Relaxed structures: amorphous Ge38Si25Se37

A learned potential made each cell by melting and quenching, and DFT then relaxed it at 0 K.

A cell of the glass, with its volume free (38 Ge, 37 Se and 25 Si atoms), relaxed in r2SCAN+rVV10:
100
Lattice="13.5361 0 0 0 13.5361 0 0 0 13.5361" pbc="T T T"
Ge 0.594 5.815 0.445
Se 4.166 6.044 0.445
Ge 10.66 7.336 0.39
Ge 12.209 9.258 0.368
Ge 13.294 1.618 0.72
Ge 11.194 2.966 0.74
Se 7.682 4.927 0.845
Ge 0.931 8.244 0.785
Se 7.367 1.528 0.892
Se 3.763 0.119 1.084
Si 7.142 7.115 1.209
Ge 0.059 12.657 1.358
Si 3.626 2.355 1.451
Si 8.971 8.269 1.93
Ge 9.544 12.223 1.97
Si 1.418 2.717 2.133
Ge 11.748 11.098 2.082
Se 3.178 10.294 2.455
Ge 7.761 10.455 2.498
Si 1.141 4.946 2.617
Ge 11.501 6.943 2.798
Ge 2.114 12.783 2.905
Si 10.392 3.02 2.996
Ge 8.436 4.481 3.044
Se 5.881 7.981 2.961
Si 1.954 8.435 3.012
Ge 9.841 0.692 3.467
Si 4.833 2.546 3.529
Ge 2.866 6.26 3.742
Se 9.247 6.705 3.837
Ge 11.818 9.254 3.803
Se 6.105 0.614 3.951
Si 12.836 5.403 4.038
Se 1.004 1.593 4.074
Ge 4.836 11.364 4.086
Si 6.304 4.217 4.21
Si 5.22 6.266 4.281
Se 11.76 13.207 4.478
Se 11.628 3.631 4.858
Ge 0.441 8.859 4.878
Ge 8.41 10.342 4.953
Si 8.087 0.839 5.087
Ge 3.121 1.835 5.203
Se 10.433 9.258 5.785
Ge 3.567 12.926 5.842
Se 4.395 9.81 5.946
Se 13.422 6.612 6.009
Se 1.17 12.323 6.012
Ge 2.299 6.057 6.138
Ge 8.543 12.388 6.266
Ge 6.676 9.186 6.367
Si 6.668 3.842 6.479
Si 5.722 7.019 6.52
Se 8.437 2.412 6.738
Ge 10.989 12.591 6.676
Ge 2.768 3.685 6.798
Si 0.684 10.245 6.832
Se 7.486 5.778 7.349
Si 3.634 7.377 7.678
Se 4.911 3.223 7.83
Se 11.695 1.007 7.901
Ge 12.038 10.64 7.976
Ge 3.964 12.993 8.346
Ge 2.267 9.269 8.388
Ge 7.468 12.397 8.445
Se 1.018 3.009 8.532
Se 6.731 10 8.8
Ge 13.239 12.941 8.819
Ge 1.914 0.622 9.113
Ge 5.984 0.648 9.309
Se 0.66 7.734 9.493
Se 4.041 6.219 9.627
Se 9.974 8.193 9.643
Ge 3.767 10.822 9.721
Se 9.506 12.092 9.763
Si 8.752 10.014 10.131
Si 0.36 3.714 10.809
Se 11.891 4.825 10.826
Si 2.271 6.946 10.897
Se 6.972 6.481 11.104
Se 12.455 0.041 11.155
Se 8.732 2.223 11.23
Se 2.48 0.959 11.449
Se 5.367 3.363 11.51
Se 5.92 13.141 11.585
Se 12.242 10.065 11.665
Ge 9.028 7.579 11.845
Se 2.332 11.19 11.798
Si 0.379 1.661 11.913
Si 1.877 4.935 12.123
Si 6.718 1.612 12.206
Se 8.167 9.844 12.306
Ge 2.553 8.8 12.482
Ge 0.032 11.829 12.5
Se 4.873 9.339 12.802
Si 5.817 7.285 12.879
Si 3.822 3.896 13.083
Se 9.937 12.866 13.228
Si 9.411 1.552 13.31
Ge 11.821 5.191 13.276

A cell of the glass, with its volume free (38 Ge, 37 Se and 25 Si atoms), relaxed in r2SCAN+rVV10:
100
Lattice="13.6307 0 0 0 13.6307 0 0 0 13.6307" pbc="T T T"
Se 5.986 2.717 0.366
Ge 10.982 6.181 0.583
Ge 0.644 10.355 0.649
Ge 1.169 1.965 0.756
Ge 1.308 5.555 0.864
Se 8.931 4.996 0.968
Si 10.677 8.459 1.315
Se 4.57 13.531 1.352
Ge 12.509 2.639 1.46
Ge 2.751 3.715 1.53
Ge 4.843 7.574 1.553
Si 4.165 11.34 1.735
Ge 12.76 5.055 1.824
Se 2.306 7.529 1.797
Si 10.236 13.065 1.939
Si 12.547 9.564 2.138
Ge 2.318 0.288 2.156
Se 1.967 11.403 2.478
Se 8.057 12.924 2.629
Si 11.484 1.103 2.983
Se 5.266 5.604 3.139
Se 9.203 8.416 3.055
Se 5.67 10.312 3.124
Si 11.665 11.564 3.118
Si 3.441 4.413 3.722
Se 13.099 13.29 3.769
Si 12.994 8.296 4.022
Ge 13.185 5.879 4.077
Se 6.704 2.534 4.176
Si 8.275 0.739 4.323
Se 10.045 2.172 4.384
Se 2.593 0.616 4.513
Ge 4.186 2.325 4.783
Se 1.14 9.358 4.935
Ge 10.792 8.721 4.981
Se 11.163 5.146 5.113
Si 1.712 5.313 5.13
Se 10.803 11.127 5.168
Si 5.291 10.046 5.406
Se 7.385 5.665 5.917
Se 7.498 9.795 5.972
Se 12.957 2.335 6.141
Ge 4.842 5.581 6.114
Ge 2.068 7.521 6.1
Ge 4.417 8.025 6.257
Se 4.353 11.892 6.393
Se 7.884 13.61 6.419
Si 6.88 2.052 6.509
Ge 0.871 3.956 7.011
Se 4.693 1.899 7.088
Ge 7.992 7.728 7.178
Se 0.704 12.582 7.311
Ge 11.203 5.806 7.426
Ge 10.356 8.163 7.425
Ge 7.662 4.036 7.697
Si 0.071 1.065 7.892
Se 12.991 9.355 8.057
Ge 0.989 7.617 8.291
Se 1.875 2.363 8.507
Ge 13.371 5.52 8.525
Ge 4.786 8.882 8.528
Se 4.171 5.311 8.63
Si 4.837 11.27 8.589
Ge 9.85 4.214 8.748
Se 10.098 10.879 8.89
Se 9.993 1.792 8.98
Si 0.012 11.283 9.102
Si 6.127 4.564 9.449
Ge 6.953 8.174 9.364
Se 6.834 12.135 9.366
Si 12.064 1.032 9.593
Ge 2.74 8.495 9.684
Si 8.091 10.306 9.944
Si 11.675 12.303 9.959
Se 3.472 12.36 10.081
Se 6.235 2.347 10.26
Ge 1.882 10.633 10.535
Ge 13.041 4.753 10.848
Ge 9.332 5.379 10.914
Ge 6.947 6.252 10.963
Si 12.94 2.337 11.351
Se 12.016 8.41 11.447
Se 2.908 3.527 11.56
Si 11.363 6.236 11.841
Ge 3.006 7.326 11.76
Ge 1.538 1.35 11.978
Ge 1.446 5.468 12.044
Se 8.19 9.944 12.236
Si 7.405 2.266 12.256
Ge 11.418 11.895 12.274
Se 7.936 0.051 12.44
Ge 9.332 3.652 12.634
Si 2.293 9.495 12.714
Ge 5.097 6.392 12.83
Ge 10.482 9.68 12.848
Si 11.277 2.261 13.027
Ge 10.184 0.095 13.265
Se 13.496 12.446 13.34
Si 4.317 4.135 13.356
Se 4.404 10.21 13.379

A cell of the glass, with its volume free (38 Ge, 37 Se and 25 Si atoms), relaxed in r2SCAN+rVV10:
100
Lattice="13.6722 0 0 0 13.6722 0 0 0 13.6722" pbc="T T T"
Ge 4.06 6.336 0.089
Se 7.635 0.554 0.158
Se 12.94 6.834 0.178
Si 4.085 10.477 0.178
Ge 3.446 2.538 0.938
Si 2.431 4.748 0.85
Ge 1.642 0.664 0.977
Se 13.575 10.728 1.013
Ge 9.663 13.233 1.141
Ge 9.717 10.752 1.31
Se 6.16 6.651 1.419
Ge 6.941 4.239 1.489
Ge 12.995 6.288 2.508
Se 7.986 9.598 2.516
Ge 3.52 10.31 2.554
Ge 11.797 11.293 2.604
Ge 5.086 3.148 2.738
Ge 13.255 2.528 2.753
Ge 1.124 4.631 2.816
Si 1.205 10.942 2.848
Se 5.734 13.188 2.869
Ge 8.98 4.418 2.998
Se 3.094 7.932 2.987
Ge 11.185 0.056 3.159
Ge 11.509 4.458 3.176
Se 1.391 13.2 3.366
Ge 5.239 6.945 3.795
Se 9.034 2.265 4.03
Si 5.574 1.345 4.249
Si 4.645 11.663 4.2
Ge 13.217 7.961 4.377
Ge 13.135 10.403 4.492
Se 9.003 12.68 4.525
Ge 4.523 4.723 4.568
Si 8.338 10.452 4.604
Se 8.05 5.939 4.655
Si 2.158 5.089 4.929
Se 0.213 1.823 5.054
Ge 1.852 7.472 5.068
Si 2.908 12.935 5.127
Si 11.923 4.858 5.54
Se 3.698 1.343 5.57
Se 9.839 9.086 5.573
Ge 6.196 10.612 5.637
Ge 7.321 2.279 5.687
Si 6.608 4.587 5.871
Ge 5.545 8.307 5.903
Ge 0.375 3.908 6.077
Se 12.104 6.993 6.291
Se 11.79 0.029 6.627
Ge 13.02 11.61 6.717
Si 3.315 8.237 6.782
Ge 9.619 12.837 6.93
Se 10.471 3.769 6.994
Si 1.658 12.242 6.996
Si 7.05 7.628 7.681
Ge 8.199 1.07 7.755
Si 6.507 11.519 7.825
Ge 2.426 10.171 7.939
Se 6.809 5.302 8.017
Se 3.12 6.309 8.01
Ge 9.389 8.591 7.989
Se 6.043 0.061 8.229
Se 0.46 8.789 8.449
Ge 8.771 11.042 8.391
Se 1.811 0.331 8.487
Se 0.373 3.706 8.475
Ge 11.996 10.092 8.458
Si 11.818 3.645 8.796
Se 6.035 8.314 9.735
Si 5.511 10.583 9.676
Se 11.474 1.57 10.057
Si 9.076 1.1 10.15
Ge 3.395 7.273 10.206
Ge 3.222 10.724 10.162
Si 2.874 13.055 10.305
Se 11.114 5.047 10.483
Se 12.539 11.394 10.483
Ge 8.774 12.332 10.554
Se 3.655 3.608 10.868
Se 1.008 6.108 10.908
Ge 1.514 8.911 10.982
Si 6.481 11.899 11.378
Se 6.888 5.522 11.493
Si 4.574 5.593 11.497
Ge 4.809 13.668 11.647
Si 11.664 3.263 11.773
Si 10.685 11.551 11.776
Se 1.359 13.134 12.031
Si 8.503 2.083 12.35
Ge 4.831 2.328 12.531
Se 0.054 3.06 12.636
Si 6.84 3.635 12.781
Se 10.073 9.624 12.885
Si 0.73 5.289 12.97
Se 11.378 13.267 13.118
Se 2.925 8.526 13.339
Se 6.333 10.533 13.306
Se 10.284 2.977 13.511
Ge 3.311 12.792 13.47

A cell of the glass, with its volume free (38 Ge, 37 Se and 25 Si atoms), relaxed in r2SCAN+rVV10:
100
Lattice="13.7972 0 0 0 13.7972 0 0 0 13.7972" pbc="T T T"
Se 9.208 3.676 0.12
Si 4.502 7.072 0.213
Se 2.538 13.462 0.33
Se 13.019 3.733 0.377
Se 8.647 0.059 0.637
Ge 11.519 11.675 0.895
Se 3.293 10.375 0.977
Se 12.844 8.003 1.108
Ge 13.546 10.292 1.159
Si 11.037 3.511 1.46
Ge 12.721 0.019 1.603
Se 1.79 5.076 1.727
Ge 7.591 9.714 2.098
Ge 1.274 13.409 2.42
Se 4.39 1.657 2.497
Si 4.91 7.479 2.494
Ge 9.864 10.7 2.571
Se 11.071 1.586 2.84
Se 7.207 7.414 2.785
Si 4.283 9.739 2.942
Se 10.861 5.022 3.159
Si 3.443 5.675 3.222
Ge 0.873 11.048 3.218
Se 6.085 11.106 3.307
Se 6.761 4.272 3.397
Si 4.586 3.578 3.647
Se 11.095 9.133 3.95
Ge 2.65 0.943 4.088
Se 0.277 3.026 4.396
Si 11.811 3.298 4.406
Se 9.406 12.265 4.358
Se 13.082 12.26 4.627
Ge 2.706 10.286 4.706
Se 1.946 6.477 4.883
Si 11.174 11.058 5.144
Ge 3.276 12.65 5.395
Si 7.018 4.441 5.676
Ge 3.749 3.176 5.836
Se 7.442 2.19 5.955
Ge 1.581 4.337 6.017
Se 8.458 6.2 6.024
Ge 3.736 8.264 6.019
Ge 5.684 12.722 6.228
Se 12.101 6.728 6.364
Ge 10.971 3.2 6.664
Ge 13.049 0.462 6.808
Se 5.138 5.044 6.787
Se 5.792 10.267 6.966
Si 10.349 5.449 7.108
Ge 1.672 13.476 7.177
Si 9.083 1.993 7.513
Si 11.291 10.822 7.457
Ge 3.284 1.594 7.671
Se 13.38 9.889 7.811
Se 9.188 13.535 7.77
Se 9.394 9.606 7.997
Se 2.417 7.96 8.101
Ge 12.759 2.518 8.202
Se 5.295 0.44 8.381
Ge 0.763 4.134 8.408
Ge 11.497 13.005 8.372
Ge 12.521 7.797 8.481
Si 5.176 10.07 9.118
Ge 1.888 12.031 9.211
Si 2.868 9.813 9.343
Si 9.966 6.003 9.361
Si 2.711 3.106 9.485
Si 10.404 8.279 9.538
Si 8.946 2.906 9.683
Ge 0.09 6.124 9.7
Se 4.195 4.798 9.982
Se 8.048 5.008 10.006
Se 6.264 8.298 10.092
Ge 3.818 13.29 10.107
Ge 11.339 2.886 10.177
Se 5.884 11.799 10.587
Ge 11.776 12.886 10.808
Se 11.681 5.258 10.858
Se 7.778 1.593 11.15
Ge 0.368 12.456 11.162
Si 2.937 1.533 11.261
Ge 2.279 9.084 11.533
Ge 1.032 6.974 11.811
Ge 10.721 9.065 11.794
Si 11.346 1.229 11.856
Ge 6.042 9.748 11.999
Si 4.23 4.464 12.248
Si 10.653 11.455 12.38
Si 1.235 0.501 12.477
Ge 8.377 12.315 12.48
Ge 12.931 8.362 12.563
Ge 0.519 10.437 12.572
Se 4.504 2.269 12.739
Si 9.291 1.586 12.906
Se 6.039 5.615 13.097
Si 4.067 9.11 13.052
Se 9.093 8.038 13.2
Ge 13.064 1.463 13.427
Ge 2.568 5.78 13.397
Ge 7.894 10.108 13.52

A cell of the glass, with its volume free (38 Ge, 37 Se and 25 Si atoms), relaxed in r2SCAN+rVV10:
100
Lattice="13.6347 0 0 0 13.6347 0 0 0 13.6347" pbc="T T T"
Se 10.184 2.509 0.066
Se 7.884 5.458 0.163
Se 11.879 10.364 0.368
Ge 8.25 9.036 0.543
Ge 0.18 0.052 1.106
Ge 0.814 6.221 1.134
Si 13.313 4.061 1.196
Si 9.564 12.886 1.35
Ge 5.525 0.834 1.372
Ge 1.219 2.236 1.409
Si 9.871 10.579 1.586
Si 4.519 2.963 1.806
Si 7.739 7.06 1.868
Se 11.564 0.219 2.244
Se 12.326 7.156 2.218
Ge 5.37 10.781 2.196
Se 2.444 8.354 2.266
Si 12.645 9.36 2.28
Ge 7.723 0.344 2.591
Ge 4.106 12.835 2.609
Ge 1.593 12.39 2.676
Se 6.34 3.912 2.84
Se 11.682 3.981 2.801
Ge 5.52 6.563 2.979
Si 1.15 10.054 2.952
Se 2.769 2.539 3.231
Ge 4.484 8.851 3.422
Se 9.174 6.713 3.653
Se 10.904 10.14 3.729
Se 7.286 10.557 3.719
Se 8.888 2.099 3.79
Ge 11.759 12.562 4.351
Si 7.106 12.662 4.493
Si 12.947 4.143 4.663
Se 1.107 5.598 4.839
Ge 7.137 6.681 4.982
Ge 0.638 12.678 4.976
Se 4.878 13.308 4.974
Ge 6.639 2.693 5.066
Se 13.546 1.979 5.231
Se 1.002 10.041 5.283
Ge 10.125 0.633 5.435
Ge 3.532 9.619 5.61
Se 11.604 5.132 6.256
Se 7.555 4.596 6.411
Se 8.25 13.032 6.414
Se 7.149 8.438 6.579
Ge 3.934 11.745 6.773
Si 0.09 5.751 6.889
Se 3.524 7.59 6.894
Ge 11.773 1.893 7.033
Ge 1.73 12.887 7.457
Se 12.309 13.161 7.73
Se 3.01 1.368 7.792
Ge 5.44 4.019 7.934
Se 1.205 4.046 7.961
Se 13.525 7.713 8.034
Ge 8.773 7.655 8.277
Se 10.483 9.719 8.298
Si 5.116 12.008 8.84
Si 3.472 8.149 9.11
Se 6.463 1.831 9.216
Ge 9.249 11.612 9.215
Si 4.469 0.622 9.355
Si 10.883 13.329 9.487
Se 11.684 5.029 9.676
Se 10.425 1.889 9.788
Se 1.488 11.336 9.833
Si 0.052 3.98 9.924
Si 1.289 7.544 9.865
Ge 3.726 10.391 9.935
Ge 7.032 11.152 9.968
Ge 7.32 8.702 10.134
Se 8.376 5.104 10.188
Ge 5.897 4.905 10.309
Ge 5.303 7.284 10.427
Ge 10.474 10.095 10.793
Se 1.431 5.511 11.112
Se 0.154 8.676 11.509
Ge 11.533 12.284 11.524
Ge 3.658 0.615 11.634
Si 0.124 2.344 11.708
Ge 6.683 2.696 11.741
Ge 8.988 1.653 11.756
Si 11.504 5.469 11.934
Si 8.963 8.5 11.927
Ge 1.908 12.571 11.85
Si 9.22 6.171 12.056
Si 7.171 12.099 12.196
Si 4.219 9.854 12.317
Si 13.454 13.631 12.341
Se 4.016 7.595 12.494
Ge 5.847 0.41 12.632
Si 13.47 6.616 12.593
Ge 9.378 12.985 12.601
Ge 2.361 2.4 12.837
Si 12.092 3.463 12.965
Se 2.528 10.921 13.505
Se 3.897 4.182 13.583
Ge 6.258 10.399 13.577

A cell of the glass, with its volume free (38 Ge, 37 Se and 25 Si atoms), relaxed in r2SCAN+rVV10:
100
Lattice="13.6541 0 0 0 13.6541 0 0 0 13.6541" pbc="T T T"
Ge 7.917 13.536 0.049
Ge 8.781 5.498 0.15
Se 13.17 10.63 0.288
Ge 3.903 7.593 0.588
Si 0.252 12.775 0.609
Se 6.26 3.109 0.736
Si 10.001 9.039 0.674
Ge 10.018 3.522 0.832
Ge 10.07 12.68 0.856
Ge 12.008 0.491 1.135
Si 8.207 1.946 1.317
Ge 7.716 8.998 1.405
Ge 7.931 6.601 2.186
Se 1.905 12.42 2.165
Se 12.921 5.561 2.346
Si 10.99 4.525 2.727
Se 10.848 9.336 2.821
Se 7.328 10.87 2.792
Ge 9.666 11.438 2.869
Se 4.317 1.447 3.035
Se 5.866 5.731 3.014
Ge 1.801 0.957 3.215
Ge 3.515 7.182 3.181
Ge 12.823 1.181 3.318
Se 1.424 8.403 3.51
Se 7.846 2.049 3.683
Se 1.991 3.893 3.766
Se 9.55 5.966 3.837
Se 12.651 12.665 4.391
Ge 11.632 3.031 4.452
Se 4.358 11.539 4.476
Ge 13.579 4.793 4.745
Ge 10.285 12.95 4.715
Si 4.359 0.13 4.852
Si 9.686 1.633 5.038
Ge 6.861 4.824 5.146
Ge 1.108 6.943 5.389
Se 8.228 8.559 5.417
Si 3.393 6.229 5.46
Se 2.266 0.691 5.74
Se 4.582 8.258 5.768
Si 2.494 3.134 5.89
Si 6.586 7.115 6.087
Se 11.933 8.736 6.067
Ge 4.565 4.292 6.374
Si 5.495 11.561 6.499
Se 5.832 0.22 6.594
Si 9.525 11.819 6.636
Si 7.64 10.391 6.651
Se 1.493 10.626 6.737
Se 0.79 3.819 7.124
Ge 0.362 8.413 7.257
Si 11.266 10.468 7.368
Ge 9.057 1.859 7.46
Se 13.17 0.397 7.571
Ge 13.267 11.718 7.984
Ge 3.675 10.901 8.097
Ge 6.678 6.665 8.407
Si 9.01 13.248 8.417
Se 11.021 2.947 8.524
Se 8.855 5.666 8.628
Ge 7.664 3.553 8.704
Ge 5.373 4.625 8.753
Se 3.028 7.133 8.839
Ge 7.96 10 8.988
Se 3.141 12.883 9.304
Si 10.364 9.728 9.409
Si 12.157 1.177 9.46
Se 7.196 12.237 9.499
Se 2.579 2.623 9.791
Ge 13.541 8.616 9.751
Ge 3.998 9.125 9.806
Se 11.324 7.712 9.932
Si 6.333 8.515 9.859
Se 13.554 5.235 10.263
Ge 13.527 11.013 10.3
Ge 10.478 13.388 10.255
Ge 1.486 6.959 10.7
Se 5.939 1.12 10.771
Ge 7.91 2.594 10.954
Si 11.215 11.247 10.956
Si 1.932 11.984 11.043
Si 1.085 3.604 11.26
Ge 4.886 4.59 11.273
Ge 13.322 1.774 11.498
Si 4.143 2.314 11.468
Se 6.997 7.688 11.869
Si 3.279 10.229 11.927
Ge 9.429 1.005 12.046
Si 1.282 0.125 12.391
Ge 3.18 6.03 12.393
Ge 7.044 4.333 12.465
Se 5.291 10.972 12.779
Ge 11.418 2.104 13.046
Se 3.271 1.006 13.198
Si 11.005 10.903 13.246
Se 1.804 4.322 13.314
Se 10.555 7.072 13.294
Si 5.889 8.875 13.504
Se 2.166 9.128 13.581
